Relaxed structures: P63/mmc Mg(0001) on Fm-3m K2Te(111)

13 cells of Mg(0001) on 4 of K2Te(111), with [52-70] along [10-1]; the film is strained by +1.5% and +1.5% in the plane and −0.6% along its normal. The learned potential PET-MAD placed the film on the substrate, for up to three pairs of terminations. DFT then relaxed up to 6 Å on each side of the interface, with the rest of the substrate held and the rest of the film rigid, and the same atoms of each slab alone.

The interface (K32Mg65Te16), relaxed in r2SCAN+rVV10:
113
Lattice="11.4991 0 0 -5.7496 9.9585 0 0 0 43.2" pbc="T T F"
K -0.001 3.322 6.618
K 5.748 3.322 6.618
K -2.876 8.302 6.618
K 2.874 8.302 6.618
Te 0 0.001 7.724
Te 5.75 0.001 7.724
Te -2.875 4.98 7.724
Te 2.875 4.98 7.724
K 2.883 1.669 8.937
K 8.633 1.669 8.937
K 0.008 6.648 8.937
K 5.758 6.648 8.937
K 0 0 11.271
K 5.75 0 11.271
K -2.875 4.979 11.271
K 2.875 4.979 11.271
Te 2.875 1.66 12.444
Te 8.624 1.66 12.444
Te 0 6.639 12.444
Te 5.75 6.639 12.444
K 0 3.32 13.618
K 5.75 3.32 13.618
K -2.875 8.299 13.618
K 2.875 8.299 13.618
K 2.875 1.66 15.965
K 8.624 1.66 15.965
K 0 6.639 15.965
K 5.75 6.639 15.965
Te 0 3.32 17.139
Te 5.75 3.32 17.139
Te -2.875 8.299 17.139
Te 2.875 8.299 17.139
K 0 0 18.313
K 5.75 0 18.313
K -2.875 4.979 18.313
K 2.875 4.979 18.313
K -2.885 8.297 20.589
K -0.019 3.318 20.714
K 5.733 3.315 20.719
K 2.875 8.3 20.712
Te 5.747 0.008 21.744
Te 8.603 4.973 21.746
Te 5.735 9.957 21.751
Te 2.84 4.981 22.217
K 8.616 1.663 22.875
K 5.902 6.735 22.943
K -0.203 6.754 22.93
K 2.864 1.454 22.951
Mg 2.8 4.998 25.119
Mg 7.196 0.396 26.225
Mg 4.979 2.716 26.212
Mg 8.085 3.487 26.229
Mg -0.291 4.247 26.199
Mg -2.543 6.534 26.195
Mg 3.667 8.05 26.197
Mg -4.726 8.854 26.201
Mg -1.625 9.581 26.225
Mg 10.316 1.171 26.251
Mg 1.914 1.999 26.353
Mg 5.818 5.757 26.365
Mg 0.621 7.258 26.36
Mg 0.577 0.669 28.834
Mg 3.678 1.426 28.846
Mg 6.761 2.204 28.822
Mg -1.631 2.967 28.823
Mg 1.455 3.767 28.82
Mg 4.524 4.473 28.828
Mg 7.646 5.262 28.83
Mg -0.765 6.021 28.841
Mg 2.377 6.778 28.826
Mg 5.437 7.573 28.845
Mg -2.965 8.325 28.83
Mg 0.135 9.087 28.835
Mg 3.224 9.849 28.824
Mg 7.205 0.41 31.406
Mg 10.301 1.176 31.406
Mg 1.898 1.942 31.406
Mg 4.994 2.708 31.406
Mg 8.09 3.474 31.406
Mg -0.313 4.24 31.406
Mg 2.782 5.006 31.406
Mg 5.878 5.772 31.406
Mg -2.525 6.538 31.406
Mg 0.571 7.304 31.406
Mg 3.667 8.07 31.406
Mg -4.736 8.837 31.406
Mg -1.64 9.603 31.406
Mg 0.573 0.665 33.985
Mg 3.668 1.431 33.985
Mg 6.764 2.197 33.985
Mg -1.639 2.963 33.985
Mg 1.457 3.729 33.985
Mg 4.553 4.495 33.985
Mg 7.649 5.261 33.985
Mg -0.754 6.027 33.985
Mg 2.342 6.793 33.985
Mg 5.438 7.559 33.985
Mg -2.966 8.325 33.985
Mg 0.13 9.091 33.985
Mg 3.226 9.857 33.985
Mg 7.206 0.409 36.582
Mg 10.302 1.175 36.582
Mg 1.898 1.942 36.582
Mg 4.994 2.708 36.582
Mg 8.09 3.474 36.582
Mg -0.313 4.24 36.582
Mg 2.783 5.006 36.582
Mg 5.879 5.772 36.582
Mg -2.524 6.538 36.582
Mg 0.572 7.304 36.582
Mg 3.667 8.07 36.582
Mg -4.736 8.836 36.582
Mg -1.64 9.602 36.582

The strained slab of P63/mmc Mg(0001) alone (Mg65), relaxed in r2SCAN+rVV10:
65
Lattice="11.4991 0 0 -5.7496 9.9585 0 0 0 24" pbc="T T F"
Mg 7.204 0.407 6.827
Mg 10.298 1.174 6.83
Mg 1.895 1.94 6.828
Mg 4.991 2.707 6.831
Mg 8.089 3.473 6.828
Mg -0.316 4.24 6.829
Mg 2.78 5.005 6.828
Mg 5.876 5.772 6.827
Mg -2.528 6.538 6.826
Mg 0.568 7.302 6.83
Mg 3.663 8.068 6.83
Mg -4.739 8.836 6.827
Mg -1.643 9.601 6.831
Mg 0.573 0.667 9.423
Mg 3.667 1.433 9.426
Mg 6.764 2.198 9.423
Mg -1.639 2.965 9.424
Mg 1.457 3.733 9.423
Mg 4.552 4.499 9.425
Mg 7.646 5.262 9.422
Mg -0.758 6.031 9.424
Mg 2.341 6.796 9.425
Mg 5.437 7.562 9.424
Mg -2.968 8.325 9.424
Mg 0.13 9.094 9.424
Mg 3.227 9.859 9.426
Mg 7.205 0.41 11.998
Mg 10.301 1.176 11.998
Mg 1.898 1.942 11.998
Mg 4.994 2.708 11.998
Mg 8.09 3.474 11.998
Mg -0.313 4.24 11.998
Mg 2.782 5.006 11.998
Mg 5.878 5.772 11.998
Mg -2.525 6.538 11.998
Mg 0.571 7.304 11.998
Mg 3.667 8.07 11.998
Mg -4.736 8.837 11.998
Mg -1.64 9.603 11.998
Mg 0.573 0.665 14.577
Mg 3.668 1.431 14.577
Mg 6.764 2.197 14.577
Mg -1.639 2.963 14.577
Mg 1.457 3.729 14.577
Mg 4.553 4.495 14.577
Mg 7.649 5.261 14.577
Mg -0.754 6.027 14.577
Mg 2.342 6.793 14.577
Mg 5.438 7.559 14.577
Mg -2.966 8.325 14.577
Mg 0.13 9.091 14.577
Mg 3.226 9.857 14.577
Mg 7.206 0.409 17.174
Mg 10.302 1.175 17.174
Mg 1.898 1.942 17.174
Mg 4.994 2.708 17.174
Mg 8.09 3.474 17.174
Mg -0.313 4.24 17.174
Mg 2.783 5.006 17.174
Mg 5.879 5.772 17.174
Mg -2.524 6.538 17.174
Mg 0.572 7.304 17.174
Mg 3.667 8.07 17.174
Mg -4.736 8.836 17.174
Mg -1.64 9.602 17.174
